Relaxed point defects in LiNbO3 (R3c)

Each is one defect in a periodic cell, named by the atoms that it adds and removes. Nearby atoms may have rearranged, and its site needn't be the most stable one. Unless it was free, the lattice is the bulk crystal's, which may come from another functional.

One O vacancy (Li16Nb16O47), relaxed in r2SCAN:
79
Lattice="5.1374 8.8983 0 5.1374 -8.8983 0 0 5.9322 -9.2566" pbc="T T T"
Nb 7.697 1.482 -9.256
Nb 5.124 5.946 -9.252
Nb 7.702 10.371 -9.251
O 6.705 0.167 -8.353
O 4.204 1.226 -8.378
O 1.916 3.025 -8.39
O 7.061 3.03 -8.382
O 4.141 4.595 -8.385
O 6.767 5.751 -8.363
O 4.466 7.467 -8.373
O 6.684 9.053 -8.373
O 4.214 10.193 -8.374
O 9.271 4.661 -8.341
O 1.695 5.775 -8.348
Li 5.138 2.958 -7.662
Li 2.559 7.42 -7.653
Li 7.541 7.422 -7.557
Li 5.139 11.869 -7.626
Nb 5.166 0.006 -6.899
Nb 2.577 4.446 -6.933
Nb 7.695 4.457 -6.936
Nb 5.109 8.915 -6.939
O 6.113 -1.381 -6.082
O 3.473 -0.256 -6.134
O 5.81 1.593 -6.081
O 3.564 3.109 -6.067
O 8.697 3.13 -6.056
O 0.92 4.242 -6.063
O 6.046 4.281 -6.06
O 8.35 5.987 -6.053
O 6.114 7.583 -6.066
O 3.455 8.706 -6.067
O 5.778 10.432 -6.059
O 3.23 5.971 -6.05
Li 5.132 5.945 -5.358
Li 5.13 -2.989 -5.345
Li 2.564 1.476 -5.34
Li 7.715 1.498 -5.315
Nb 2.576 -1.486 -4.622
Nb 7.7 -1.487 -4.628
Nb 5.158 2.952 -4.642
Nb 10.269 2.97 -4.62
O 1.926 0.061 -3.771
O 4.142 1.635 -3.761
O 6.714 6.092 -3.755
O 4.208 7.223 -3.765
O 4.482 -4.399 -3.748
O 6.704 -2.817 -3.746
O 4.222 -1.671 -3.739
O 7.05 0.044 -3.744
O 9.274 1.634 -3.744
O 1.646 2.772 -3.745
O 6.788 2.779 -3.746
O 4.474 4.501 -3.746
Li 5.153 8.888 -3.07
Li 5.134 0.016 -3.006
Li 2.556 4.438 -3.032
Li 7.713 4.447 -3.011
Nb 5.109 5.874 -2.359
Nb 5.146 -2.958 -2.312
Nb 2.57 1.495 -2.312
Nb 7.71 1.466 -2.293
O 5.806 7.476 -1.508
O 6.143 -4.293 -1.435
O 3.499 -3.179 -1.432
O 5.789 -1.437 -1.426
O 3.562 0.153 -1.439
O 8.687 0.175 -1.384
O 0.931 1.295 -1.426
O 6.041 1.284 -1.436
O 3.235 3.034 -1.441
O 8.365 3.001 -1.417
O 6.143 4.6 -1.444
O 3.493 5.767 -1.42
Li 5.157 -5.925 -0.74
Li 2.64 -1.527 -0.728
Li 7.693 -1.468 -0.683
Li 5.139 2.972 -0.714
Nb 5.256 8.735 -0.085
